Relaxed crystal structures

Cr2SeSBr2 (Pmm2), relaxed in r2SCAN+rVV10:
{"group": "Pmm2", "cell": {"a": 3.568, "b": 4.902, "c": 7.86}, "sites": [["Cr", "1a", 0, 0, 0], ["Cr", "1d", 0.5, 0.5, 0.2628], ["Se", "1b", 0, 0.5, 0.0425], ["S", "1c", 0.5, 0, 0.2061], ["Br", "1b", 0, 0.5, 0.4866], ["Br", "1c", 0.5, 0, 0.7748]]}

Cr2GeSe4 (C2/m), relaxed in r2SCAN+rVV10:
{"group": "I2/m", "cell": {"a": 6.389, "b": 3.716, "c": 13.21, "beta": 108.43}, "sites": [["Ge", "2a", 0, 0, 0], ["Cr", "4i", 0.5036, 0, 0.251], ["Se", "4i", 0.245, 0, 0.3635], ["Se", "4i", 0.7645, 0, 0.1401]]}
